Relaxed structures from a DFT study of Mg substituting for Al at the Σ5 (210)[001] symmetric tilt grain boundary in L12 Al3Sc

They can include metastable forms and reference structures, such as a clean host or a free molecule. Learned potentials proposed many of the starting structures, and made any amorphous part.

A periodic cell (Al125MgSc42), relaxed in r2SCAN with the first 24 atoms held:
168
Lattice="12.2598 0 0 0 9.1379 0 0 0 26.415" pbc="T T T"
Al 2.043 1.541 0.216
Al 6.13 1.541 0.216
Al 10.217 1.541 0.216
Sc 0 8.482 0.871
Sc 4.087 8.482 0.871
Sc 8.173 8.482 0.871
Al 2.043 4.019 1.262
Al 6.13 4.019 1.262
Al 10.217 4.019 1.262
Al 0 2.273 1.929
Al 4.087 2.273 1.929
Al 8.173 2.273 1.929
Al 0 6.841 24.487
Al 4.087 6.841 24.487
Al 8.173 6.841 24.487
Al 2.043 8.588 25.153
Al 6.13 8.588 25.153
Al 10.217 8.588 25.153
Sc 0 3.913 25.544
Sc 4.087 3.913 25.544
Sc 8.173 3.913 25.544
Al 2.043 6.11 26.199
Al 6.13 6.11 26.199
Al 10.217 6.11 26.199
Al 2.047 6.923 2.251
Al 6.132 6.924 2.253
Al 10.216 6.923 2.251
Al 2.044 0.463 2.858
Al 6.13 0.462 2.86
Al 10.216 0.463 2.858
Sc 0 5.027 2.973
Sc 4.088 5.027 2.97
Sc 8.172 5.027 2.97
Al 0 7.798 3.814
Al 4.088 7.794 3.826
Al 8.171 7.794 3.826
Al 2.043 3.198 3.881
Al 6.128 3.2 3.882
Al 10.214 3.198 3.881
Sc -0.001 1.385 4.747
Sc 4.088 1.385 4.743
Sc 8.169 1.385 4.743
Al 2.049 5.924 4.805
Al 6.129 5.925 4.81
Al 10.209 5.923 4.806
Al 2.049 8.686 5.646
Al 10.209 8.686 5.646
Al 4.086 4.109 5.705
Al 8.17 4.11 5.705
Al 12.258 4.109 5.71
Al 6.129 8.687 5.65
Al 2.049 2.28 6.6
Al 6.129 2.285 6.604
Al 10.21 2.28 6.6
Sc -0.001 6.866 6.556
Sc 4.093 6.854 6.6
Sc 8.166 6.854 6.6
Al -0.001 0.441 7.501
Al 4.088 0.458 7.502
Al 8.171 0.458 7.501
Al 2.049 5.01 7.537
Al 10.21 5.01 7.537
Al 6.129 5.024 7.558
Sc 0 3.131 8.447
Al 2.047 7.787 8.397
Al 6.129 7.784 8.399
Al 10.21 7.787 8.396
Sc 4.091 3.184 8.462
Sc 8.166 3.184 8.462
Al 2.054 1.37 9.325
Al 6.129 1.375 9.323
Al 10.205 1.371 9.324
Al 4.086 5.92 9.384
Al 8.171 5.92 9.384
Mg 12.258 5.902 9.37
Sc 4.093 8.691 10.244
Sc 8.164 8.691 10.244
Al 6.128 4.119 10.348
Sc 12.258 8.724 10.261
Al 2.056 4.103 10.359
Al 10.199 4.104 10.359
Al 2.047 6.805 10.981
Al 6.127 6.791 10.955
Al 10.206 6.804 10.98
Al 4.086 2.311 11.284
Al 8.169 2.311 11.284
Al 12.257 2.33 11.286
Al 2.05 0.578 11.95
Al 6.129 0.573 11.948
Al 10.208 0.578 11.95
Sc 4.096 5.238 12.349
Sc 8.16 5.239 12.35
Sc 12.258 5.249 12.388
Al 6.125 3.047 13
Al 2.043 3.051 13.005
Al 10.207 3.051 13.005
Al 2.056 7.63 13.441
Al 6.13 7.619 13.425
Al 10.204 7.63 13.44
Sc -0.001 0.697 14.074
Sc 4.091 0.7 14.08
Sc 8.167 0.7 14.08
Al 6.13 5.144 14.48
Al 2.051 5.151 14.479
Al 10.209 5.151 14.48
Al -0.001 6.892 15.14
Al 4.091 6.891 15.145
Al 8.167 6.89 15.145
Al 2.043 2.238 15.472
Al 6.13 2.24 15.472
Al 10.217 2.238 15.472
Al 2.046 8.702 16.074
Al 6.132 8.701 16.074
Al 10.217 8.702 16.074
Sc 0 4.138 16.187
Sc 4.087 4.135 16.191
Sc 8.173 4.134 16.191
Al 0 1.365 17.04
Al 4.087 1.365 17.042
Al 8.173 1.365 17.042
Al 2.046 5.96 17.099
Al 6.131 5.958 17.1
Al 10.216 5.96 17.099
Al 2.042 3.231 18.026
Al 6.13 3.232 18.028
Al 10.217 3.231 18.026
Sc 0 7.77 17.957
Sc 4.087 7.771 17.96
Sc 8.172 7.771 17.96
Al 2.043 0.469 18.861
Al 6.13 0.47 18.861
Al 10.217 0.469 18.861
Al -0.001 5.043 18.92
Al 4.086 5.043 18.921
Al 8.172 5.043 18.921
Sc -0.001 2.299 19.816
Sc 4.086 2.298 19.816
Sc 8.174 2.299 19.816
Al 2.043 6.868 19.816
Al 6.13 6.868 19.817
Al 10.216 6.868 19.816
Al 0 8.693 20.712
Al 4.086 8.693 20.713
Al 8.173 8.693 20.713
Al 2.042 4.128 20.771
Al 6.129 4.127 20.771
Al 10.216 4.128 20.771
Al 2.042 1.367 21.607
Al 6.129 1.367 21.607
Al 10.216 1.367 21.607
Sc -0.001 5.964 21.673
Sc 4.086 5.964 21.674
Sc 8.172 5.965 21.673
Al 2.041 7.777 22.535
Al 6.128 7.777 22.535
Al 10.215 7.777 22.535
Al -0.001 3.232 22.59
Al 4.086 3.232 22.59
Al 8.173 3.232 22.59
Sc -0.001 0.463 23.446
Sc 4.086 0.463 23.446
Sc 8.173 0.463 23.446
Al 2.04 5.033 23.555
Al 6.127 5.034 23.555
Al 10.214 5.033 23.555
Al 2.042 2.361 24.163
Al 6.129 2.361 24.163
Al 10.216 2.361 24.163

A periodic cell (Al125MgSc42), relaxed in r2SCAN with the first 24 atoms held:
168
Lattice="12.2598 0 0 0 9.1379 0 0 0 26.415" pbc="T T T"
Al 2.043 1.541 0.216
Al 6.13 1.541 0.216
Al 10.217 1.541 0.216
Sc 0 8.482 0.871
Sc 4.087 8.482 0.871
Sc 8.173 8.482 0.871
Al 2.043 4.019 1.262
Al 6.13 4.019 1.262
Al 10.217 4.019 1.262
Al 0 2.273 1.929
Al 4.087 2.273 1.929
Al 8.173 2.273 1.929
Al 0 6.841 24.487
Al 4.087 6.841 24.487
Al 8.173 6.841 24.487
Al 2.043 8.588 25.153
Al 6.13 8.588 25.153
Al 10.217 8.588 25.153
Sc 0 3.913 25.544
Sc 4.087 3.913 25.544
Sc 8.173 3.913 25.544
Al 2.043 6.11 26.199
Al 6.13 6.11 26.199
Al 10.217 6.11 26.199
Al 2.045 6.927 2.253
Al 6.131 6.927 2.253
Al 10.218 6.927 2.253
Al 2.044 0.464 2.86
Al 6.13 0.466 2.858
Al 10.217 0.466 2.858
Sc 0 5.032 2.969
Sc 4.087 5.031 2.97
Sc 8.174 5.032 2.967
Al 0 7.8 3.826
Al 4.086 7.8 3.825
Al 8.173 7.8 3.824
Al 2.042 3.207 3.88
Al 6.129 3.207 3.88
Al 10.214 3.207 3.88
Sc 4.087 1.394 4.739
Sc 8.172 1.394 4.739
Sc 12.257 1.394 4.739
Al 2.043 5.934 4.81
Al 6.13 5.932 4.808
Al 10.216 5.933 4.808
Al 2.042 8.696 5.642
Al 6.13 8.695 5.643
Al 10.214 8.695 5.643
Al 4.085 4.12 5.704
Al 8.172 4.119 5.702
Al 12.258 4.12 5.704
Al 2.042 2.296 6.596
Al 6.13 2.296 6.599
Al 10.214 2.296 6.598
Sc 0 6.865 6.604
Sc 4.085 6.865 6.604
Sc 8.172 6.863 6.595
Al 4.09 0.474 7.485
Al 8.173 0.469 7.494
Al 12.255 0.474 7.484
Al 2.043 5.032 7.555
Al 6.131 5.031 7.553
Al 10.215 5.031 7.553
Al 2.042 7.798 8.397
Al 6.139 7.789 8.381
Al 10.205 7.789 8.382
Sc 4.088 3.197 8.454
Sc 8.173 3.194 8.458
Sc 12.256 3.198 8.454
Al 2.043 1.381 9.293
Al 6.137 1.386 9.317
Al 10.209 1.386 9.317
Al 4.085 5.923 9.378
Al 8.172 5.924 9.373
Al 12.258 5.923 9.378
Sc 4.116 8.688 10.189
Sc 8.171 8.691 10.234
Sc 12.226 8.688 10.189
Al 2.041 4.128 10.338
Al 6.132 4.114 10.348
Al 10.209 4.115 10.348
Al 6.128 6.793 10.948
Al 10.212 6.793 10.948
Al 2.039 6.804 10.959
Al 4.11 2.324 11.279
Al 8.171 2.305 11.278
Al 12.232 2.324 11.279
Al 6.116 0.562 11.943
Al 10.228 0.563 11.943
Mg 2.042 0.559 11.958
Sc 4.096 5.242 12.342
Sc 8.172 5.236 12.338
Sc 12.248 5.242 12.342
Al 6.134 3.038 12.995
Al 10.203 3.038 12.995
Al 2.038 3.074 13
Al 6.142 7.603 13.424
Al 10.205 7.603 13.424
Al 2.043 7.559 13.463
Sc 4.131 0.652 14.134
Sc 8.172 0.671 14.076
Sc 12.213 0.653 14.134
Al 2.043 5.133 14.487
Al 6.135 5.127 14.478
Al 10.212 5.127 14.477
Al 4.095 6.86 15.143
Al 8.172 6.869 15.141
Al 12.249 6.86 15.143
Al 2.044 2.207 15.452
Al 6.139 2.225 15.473
Al 10.208 2.226 15.473
Al 2.045 8.683 16.074
Al 6.142 8.684 16.081
Al 10.208 8.684 16.081
Sc 4.089 4.112 16.19
Sc 8.173 4.12 16.198
Sc 12.257 4.111 16.19
Al -0.001 1.35 17.045
Al 4.088 1.35 17.045
Al 8.173 1.35 17.049
Al 2.044 5.936 17.099
Al 6.131 5.941 17.1
Al 10.218 5.941 17.1
Al 2.043 3.212 18.022
Al 6.131 3.216 18.032
Al 10.215 3.217 18.032
Sc 0 7.757 17.954
Sc 4.087 7.757 17.954
Sc 8.173 7.755 17.961
Al 2.043 0.454 18.861
Al 6.131 0.457 18.863
Al 10.215 0.457 18.863
Al 0 5.029 18.92
Al 4.084 5.029 18.921
Al 8.172 5.03 18.924
Sc -0.001 2.287 19.816
Sc 4.086 2.287 19.816
Sc 8.173 2.29 19.823
Al 2.043 6.856 19.816
Al 6.128 6.857 19.817
Al 10.217 6.857 19.817
Al 0 8.682 20.711
Al 4.086 8.682 20.711
Al 8.173 8.684 20.712
Al 2.042 4.118 20.769
Al 6.128 4.118 20.774
Al 10.217 4.118 20.773
Al 2.043 1.359 21.605
Al 6.128 1.359 21.607
Al 10.217 1.359 21.607
Sc 0 5.956 21.674
Sc 4.085 5.956 21.674
Sc 8.172 5.957 21.675
Al 2.041 7.77 22.535
Al 6.127 7.77 22.536
Al 10.215 7.77 22.536
Al -0.001 3.225 22.589
Al 4.085 3.225 22.589
Al 8.172 3.226 22.592
Sc 0 0.458 23.443
Sc 4.085 0.458 23.443
Sc 8.173 0.458 23.443
Al 2.04 5.029 23.555
Al 6.126 5.029 23.556
Al 10.214 5.029 23.556
Al 2.042 2.356 24.163
Al 6.129 2.356 24.163
Al 10.216 2.356 24.164

A slab (Al125MgSc42), relaxed in r2SCAN with the first 24 atoms held:
168
Lattice="12.2598 0 0 0 9.1379 0 0 0 38.92" pbc="T T F"
Al 0.001 6.84 17.536
Al 4.088 6.84 17.536
Al 8.174 6.84 17.536
Al 2.044 8.568 18.208
Al 6.131 8.568 18.208
Al 10.217 8.568 18.208
Sc 0.001 3.914 18.576
Sc 4.088 3.914 18.576
Sc 8.174 3.914 18.576
Al 2.044 6.105 19.265
Al 6.131 6.105 19.265
Al 10.217 6.105 19.265
Al 2.044 1.536 19.653
Al 6.131 1.536 19.653
Al 10.217 1.536 19.653
Sc 0.001 8.483 20.342
Sc 4.088 8.483 20.342
Sc 8.174 8.483 20.342
Al 2.044 3.999 20.71
Al 6.131 3.999 20.71
Al 10.217 3.999 20.71
Al 0.001 2.271 21.382
Al 4.088 2.271 21.382
Al 8.174 2.271 21.382
Al 2.038 7.723 6.489
Al 6.124 7.723 6.489
Al 10.211 7.723 6.489
Sc 4.082 0.468 7.269
Sc 8.169 0.468 7.269
Sc 12.255 0.467 7.269
Al 2.037 5.136 7.477
Al 6.124 5.136 7.477
Al 10.21 5.136 7.477
Al 4.082 6.814 8.109
Al 8.168 6.814 8.109
Al 12.255 6.814 8.109
Al 2.041 2.313 8.265
Al 6.127 2.313 8.265
Al 10.214 2.313 8.265
Al 2.039 8.661 9.117
Al 6.126 8.661 9.117
Al 10.213 8.661 9.117
Sc 4.083 4.133 9.236
Sc 8.169 4.133 9.236
Sc 12.256 4.133 9.236
Al 4.083 1.381 10.034
Al 8.17 1.381 10.034
Al 12.256 1.381 10.035
Al 2.039 5.969 10.125
Al 6.126 5.969 10.125
Al 10.212 5.969 10.125
Al 2.04 3.202 11.012
Al 6.127 3.202 11.012
Al 10.213 3.202 11.012
Sc 4.083 7.792 11.016
Sc 8.169 7.792 11.016
Sc 12.256 7.792 11.016
Al 2.041 0.479 11.904
Al 6.127 0.479 11.904
Al 10.214 0.479 11.904
Al 4.083 5.049 11.95
Al 8.17 5.049 11.95
Al 12.256 5.049 11.95
Sc 4.084 2.302 12.837
Sc 8.17 2.302 12.837
Sc 12.257 2.302 12.837
Al 2.041 6.869 12.857
Al 6.127 6.869 12.857
Al 10.214 6.869 12.857
Al 2.041 4.131 13.798
Al 6.128 4.131 13.798
Al 10.214 4.131 13.798
Al 4.084 8.698 13.764
Al 8.17 8.698 13.764
Al 12.257 8.698 13.764
Al 2.04 1.372 14.643
Al 6.127 1.372 14.643
Al 10.213 1.372 14.643
Sc 4.084 5.966 14.72
Sc 8.171 5.967 14.72
Sc 12.257 5.966 14.72
Al -0.001 3.233 15.618
Al 4.086 3.234 15.618
Al 8.172 3.234 15.618
Al 2.041 7.782 15.586
Al 6.127 7.783 15.586
Al 10.214 7.783 15.586
Sc 0 0.468 16.506
Sc 4.086 0.468 16.506
Sc 8.173 0.468 16.506
Al 2.042 5.038 16.596
Al 6.129 5.038 16.595
Al 10.215 5.038 16.596
Al 2.044 2.37 17.192
Al 6.13 2.371 17.192
Al 10.216 2.371 17.192
Al 2.043 6.94 21.726
Al 6.13 6.94 21.726
Al 10.217 6.94 21.726
Al 2.042 0.47 22.323
Al 6.129 0.47 22.323
Al 10.216 0.47 22.323
Sc 0 5.037 22.412
Sc 4.086 5.037 22.412
Sc 8.173 5.038 22.41
Al 2.041 3.214 23.335
Al 6.128 3.214 23.333
Al 10.214 3.214 23.333
Al -0.001 7.803 23.3
Al 4.085 7.803 23.3
Al 8.172 7.803 23.299
Sc 4.084 1.398 24.199
Sc 8.171 1.397 24.198
Sc 12.258 1.398 24.199
Al 2.04 5.942 24.274
Al 6.127 5.941 24.273
Al 10.214 5.941 24.273
Al 2.041 8.702 25.12
Al 6.128 8.702 25.121
Al 10.214 8.702 25.121
Al 0 4.128 25.157
Al 4.081 4.128 25.156
Al 8.171 4.128 25.151
Al 2.041 2.293 26.072
Al 6.127 2.301 26.061
Al 10.215 2.301 26.061
Sc 4.084 6.873 26.082
Sc 8.171 6.871 26.076
Sc 12.257 6.874 26.082
Al 4.085 0.482 26.968
Al 8.169 0.482 26.97
Al 12.254 0.482 26.968
Al 2.041 5.049 27.015
Al 6.127 5.047 27.012
Al 10.214 5.047 27.013
Sc 0.002 3.217 27.909
Sc 4.078 3.217 27.909
Sc 8.169 3.225 27.901
Al 2.041 7.794 27.902
Al 6.134 7.775 27.898
Al 10.207 7.775 27.898
Al 2.04 1.397 28.843
Al 6.129 1.405 28.794
Al 10.21 1.406 28.793
Al 4.096 5.951 28.87
Al 8.169 5.957 28.875
Al 12.243 5.951 28.871
Sc 4.094 8.7 29.671
Sc 8.17 8.714 29.691
Sc 12.245 8.7 29.671
Al 2.041 4.125 29.797
Al 6.129 4.089 29.806
Al 10.211 4.089 29.806
Al 2.041 6.845 30.573
Al 6.132 6.899 30.642
Al 10.211 6.898 30.643
Al 0.007 2.276 30.824
Al 4.074 2.277 30.822
Al 8.171 2.258 30.821
Al 6.091 0.587 31.451
Al 10.243 0.588 31.451
Sc 4.106 5.075 31.641
Sc 8.17 5.063 31.642
Sc 12.236 5.074 31.64
Mg 2.041 0.423 31.774
Al 6.144 3.181 32.427
Al 10.195 3.181 32.428
Al 2.041 3.281 32.428

A slab (Al125MgSc42), relaxed in r2SCAN with the first 24 atoms held:
168
Lattice="12.2598 0 0 0 9.1379 0 0 0 38.92" pbc="T T F"
Al 0.001 6.84 17.536
Al 4.088 6.84 17.536
Al 8.174 6.84 17.536
Al 2.044 8.568 18.208
Al 6.131 8.568 18.208
Al 10.217 8.568 18.208
Sc 0.001 3.914 18.576
Sc 4.088 3.914 18.576
Sc 8.174 3.914 18.576
Al 2.044 6.105 19.265
Al 6.131 6.105 19.265
Al 10.217 6.105 19.265
Al 2.044 1.536 19.653
Al 6.131 1.536 19.653
Al 10.217 1.536 19.653
Sc 0.001 8.483 20.342
Sc 4.088 8.483 20.342
Sc 8.174 8.483 20.342
Al 2.044 3.999 20.71
Al 6.131 3.999 20.71
Al 10.217 3.999 20.71
Al 0.001 2.271 21.382
Al 4.088 2.271 21.382
Al 8.174 2.271 21.382
Al 2.038 7.722 6.491
Al 6.124 7.722 6.49
Al 10.211 7.722 6.49
Sc 4.082 0.466 7.271
Sc 8.169 0.466 7.271
Sc 12.256 0.466 7.271
Al 2.037 5.136 7.478
Al 6.124 5.136 7.478
Al 10.21 5.136 7.478
Al 4.082 6.814 8.11
Al 8.169 6.814 8.11
Al 12.255 6.814 8.11
Al 2.041 2.312 8.266
Al 6.128 2.312 8.266
Al 10.214 2.312 8.266
Al 2.04 8.66 9.118
Al 6.126 8.66 9.118
Al 10.213 8.66 9.118
Sc 4.083 4.132 9.238
Sc 8.169 4.132 9.238
Sc 12.256 4.132 9.238
Al 4.083 1.381 10.036
Al 8.17 1.381 10.036
Al 12.256 1.381 10.036
Al 2.039 5.968 10.126
Al 6.126 5.968 10.126
Al 10.212 5.968 10.126
Al 2.04 3.201 11.014
Al 6.127 3.201 11.014
Al 10.213 3.201 11.013
Sc 4.083 7.791 11.017
Sc 8.169 7.791 11.017
Sc 12.256 7.791 11.017
Al 2.041 0.478 11.905
Al 6.127 0.479 11.905
Al 10.214 0.479 11.905
Al 4.083 5.048 11.951
Al 8.17 5.048 11.951
Al 12.256 5.048 11.951
Sc 4.084 2.301 12.838
Sc 8.171 2.301 12.838
Sc 12.257 2.301 12.838
Al 2.041 6.868 12.858
Al 6.128 6.868 12.858
Al 10.214 6.868 12.858
Al 2.041 4.13 13.798
Al 6.128 4.13 13.798
Al 10.214 4.13 13.798
Al 4.084 8.697 13.765
Al 8.17 8.697 13.765
Al 12.257 8.697 13.765
Al 2.04 1.371 14.644
Al 6.127 1.371 14.644
Al 10.213 1.371 14.644
Sc 4.084 5.965 14.72
Sc 8.171 5.965 14.72
Sc 12.258 5.965 14.72
Al -0.001 3.233 15.618
Al 4.086 3.233 15.618
Al 8.172 3.233 15.618
Al 2.041 7.782 15.586
Al 6.127 7.782 15.586
Al 10.214 7.782 15.586
Sc 0 0.468 16.506
Sc 4.086 0.467 16.506
Sc 8.173 0.468 16.506
Al 2.042 5.037 16.596
Al 6.129 5.037 16.596
Al 10.215 5.037 16.596
Al 2.044 2.37 17.192
Al 6.13 2.37 17.192
Al 10.217 2.37 17.192
Al 2.044 6.938 21.725
Al 6.13 6.939 21.726
Al 10.217 6.939 21.725
Al 2.042 0.469 22.322
Al 6.128 0.469 22.322
Al 10.216 0.469 22.322
Sc 0 5.036 22.414
Sc 4.086 5.036 22.413
Sc 8.173 5.036 22.413
Al 2.041 3.213 23.333
Al 6.125 3.213 23.333
Al 10.215 3.213 23.333
Al 0 7.802 23.299
Al 4.085 7.802 23.299
Al 8.173 7.803 23.297
Sc 0 1.398 24.199
Sc 4.082 1.398 24.199
Sc 8.171 1.398 24.198
Al 2.041 5.939 24.277
Al 6.126 5.94 24.273
Al 10.215 5.94 24.273
Al 2.041 8.699 25.12
Al 6.126 8.7 25.116
Al 10.216 8.7 25.116
Al 0 4.128 25.161
Al 4.081 4.128 25.16
Al 8.17 4.129 25.153
Al 2.041 2.301 26.066
Al 6.123 2.302 26.063
Al 10.219 2.302 26.064
Sc 4.084 6.872 26.077
Sc 8.171 6.873 26.074
Sc 12.257 6.872 26.078
Al 4.083 0.481 26.967
Al 8.169 0.486 26.959
Al 12.256 0.481 26.967
Al 2.041 5.047 27.023
Al 6.126 5.045 27.009
Al 10.216 5.046 27.01
Sc 0.005 3.221 27.924
Sc 4.075 3.222 27.922
Sc 8.169 3.223 27.901
Al 2.04 7.769 27.9
Al 6.128 7.774 27.895
Al 10.212 7.773 27.895
Al 2.04 1.385 28.795
Al 6.125 1.404 28.796
Al 10.212 1.403 28.794
Al 4.089 5.954 28.875
Al 8.17 5.951 28.874
Al 12.251 5.954 28.874
Sc 4.09 8.694 29.677
Sc 8.169 8.708 29.657
Sc 12.248 8.694 29.676
Al 6.139 4.092 29.793
Al 10.202 4.091 29.794
Al 2.042 4.102 29.852
Al 6.149 6.895 30.641
Al 10.193 6.895 30.639
Al 2.041 6.862 30.655
Al 4.098 2.237 30.817
Al 8.17 2.24 30.805
Al 12.245 2.235 30.821
Al 2.037 0.491 31.422
Al 6.145 0.561 31.435
Al 10.188 0.562 31.432
Sc 8.172 5.029 31.65
Sc 4.152 5.076 31.614
Sc 12.191 5.074 31.615
Al 6.105 3.145 32.431
Al 10.236 3.146 32.431
Mg 2.042 3.102 32.724

A slab (Al125MgSc42), relaxed in r2SCAN with the first 24 atoms held:
168
Lattice="12.2598 0 0 0 9.1379 0 0 0 38.92" pbc="T T F"
Al 0.001 6.84 17.536
Al 4.088 6.84 17.536
Al 8.174 6.84 17.536
Al 2.044 8.568 18.208
Al 6.131 8.568 18.208
Al 10.217 8.568 18.208
Sc 0.001 3.914 18.576
Sc 4.088 3.914 18.576
Sc 8.174 3.914 18.576
Al 2.044 6.105 19.265
Al 6.131 6.105 19.265
Al 10.217 6.105 19.265
Al 2.044 1.536 19.653
Al 6.131 1.536 19.653
Al 10.217 1.536 19.653
Sc 0.001 8.483 20.342
Sc 4.088 8.483 20.342
Sc 8.174 8.483 20.342
Al 2.044 3.999 20.71
Al 6.131 3.999 20.71
Al 10.217 3.999 20.71
Al 0.001 2.271 21.382
Al 4.088 2.271 21.382
Al 8.174 2.271 21.382
Al 2.038 7.723 6.488
Al 6.124 7.723 6.488
Al 10.211 7.723 6.488
Sc 4.082 0.468 7.269
Sc 8.169 0.468 7.269
Sc 12.256 0.468 7.269
Al 2.037 5.137 7.476
Al 6.124 5.137 7.476
Al 10.21 5.137 7.476
Al 4.082 6.815 8.109
Al 8.169 6.815 8.108
Al 12.255 6.815 8.109
Al 2.041 2.313 8.264
Al 6.128 2.313 8.264
Al 10.214 2.313 8.264
Al 2.04 8.662 9.116
Al 6.126 8.662 9.116
Al 10.213 8.662 9.116
Sc 4.083 4.134 9.236
Sc 8.169 4.134 9.236
Sc 12.256 4.134 9.236
Al 4.083 1.382 10.034
Al 8.17 1.382 10.034
Al 12.256 1.382 10.034
Al 2.039 5.969 10.125
Al 6.126 5.969 10.125
Al 10.212 5.969 10.125
Al 2.04 3.202 11.012
Al 6.127 3.202 11.012
Al 10.213 3.202 11.012
Sc 4.083 7.792 11.016
Sc 8.169 7.792 11.015
Sc 12.256 7.792 11.016
Al 2.041 0.48 11.904
Al 6.127 0.48 11.904
Al 10.214 0.48 11.904
Al 4.083 5.049 11.95
Al 8.17 5.049 11.95
Al 12.256 5.049 11.95
Sc 4.084 2.302 12.836
Sc 8.171 2.302 12.836
Sc 12.257 2.302 12.836
Al 2.041 6.869 12.857
Al 6.128 6.869 12.857
Al 10.214 6.869 12.857
Al 2.041 4.131 13.797
Al 6.128 4.131 13.797
Al 10.214 4.131 13.797
Al 4.084 8.698 13.764
Al 8.17 8.698 13.764
Al 12.257 8.698 13.764
Al 2.04 1.372 14.643
Al 6.127 1.372 14.643
Al 10.213 1.372 14.643
Sc 4.084 5.966 14.719
Sc 8.171 5.966 14.719
Sc 12.257 5.966 14.719
Al -0.001 3.233 15.618
Al 4.086 3.233 15.618
Al 8.172 3.233 15.618
Al 2.041 7.782 15.586
Al 6.127 7.782 15.585
Al 10.214 7.782 15.585
Sc 0 0.468 16.506
Sc 4.087 0.468 16.506
Sc 8.173 0.468 16.505
Al 2.042 5.038 16.595
Al 6.129 5.037 16.595
Al 10.215 5.038 16.595
Al 2.043 2.37 17.192
Al 6.13 2.37 17.191
Al 10.216 2.37 17.191
Al 2.043 6.941 21.727
Al 6.128 6.941 21.727
Al 10.218 6.941 21.727
Al 2.042 0.47 22.324
Al 6.128 0.47 22.322
Al 10.216 0.47 22.322
Sc 0.001 5.038 22.412
Sc 4.085 5.038 22.412
Sc 8.173 5.039 22.409
Al 2.041 3.216 23.336
Al 6.126 3.215 23.331
Al 10.215 3.214 23.331
Al 0.001 7.803 23.304
Al 4.084 7.803 23.304
Al 8.172 7.803 23.298
Sc -0.001 1.399 24.199
Sc 4.082 1.399 24.199
Sc 8.171 1.397 24.195
Al 2.04 5.942 24.277
Al 6.124 5.942 24.275
Al 10.217 5.942 24.275
Al 8.17 4.131 25.146
Al 2.041 8.703 25.132
Al 6.125 8.7 25.119
Al 10.218 8.7 25.119
Al 0.001 4.13 25.157
Al 4.081 4.13 25.157
Al 2.041 2.304 26.066
Al 6.125 2.302 26.056
Al 10.216 2.302 26.057
Sc 0.002 6.87 26.089
Sc 4.08 6.87 26.089
Sc 8.171 6.872 26.075
Al 4.082 0.484 26.967
Al 8.17 0.48 26.959
Al 12.258 0.484 26.967
Al 2.041 5.049 27.03
Al 6.124 5.051 27.017
Al 10.217 5.05 27.018
Sc 4.082 3.222 27.91
Sc 8.169 3.225 27.879
Sc 12.258 3.223 27.91
Al 2.041 7.781 27.929
Al 6.127 7.766 27.901
Al 10.215 7.766 27.901
Al 2.04 1.403 28.798
Al 6.138 1.403 28.787
Al 10.202 1.403 28.787
Al 4.095 5.948 28.915
Al 8.17 5.944 28.868
Al 12.246 5.948 28.915
Sc 4.104 8.735 29.676
Sc 8.17 8.685 29.664
Sc 12.237 8.733 29.677
Al 2.04 4.121 29.838
Al 6.148 4.073 29.79
Al 10.192 4.073 29.79
Al 6.123 6.883 30.652
Al 10.219 6.883 30.651
Al 4.099 2.245 30.822
Al 8.17 2.227 30.755
Al 12.243 2.245 30.822
Mg 2.042 6.917 30.844
Al 10.19 0.547 31.45
Al 6.144 0.547 31.451
Al 2.039 0.615 31.454
Sc 8.169 5.026 31.64
Sc 4.217 4.963 31.695
Sc 12.124 4.963 31.694
Al 6.194 3.083 32.44
Al 10.147 3.085 32.441
Al 2.04 3.208 32.431
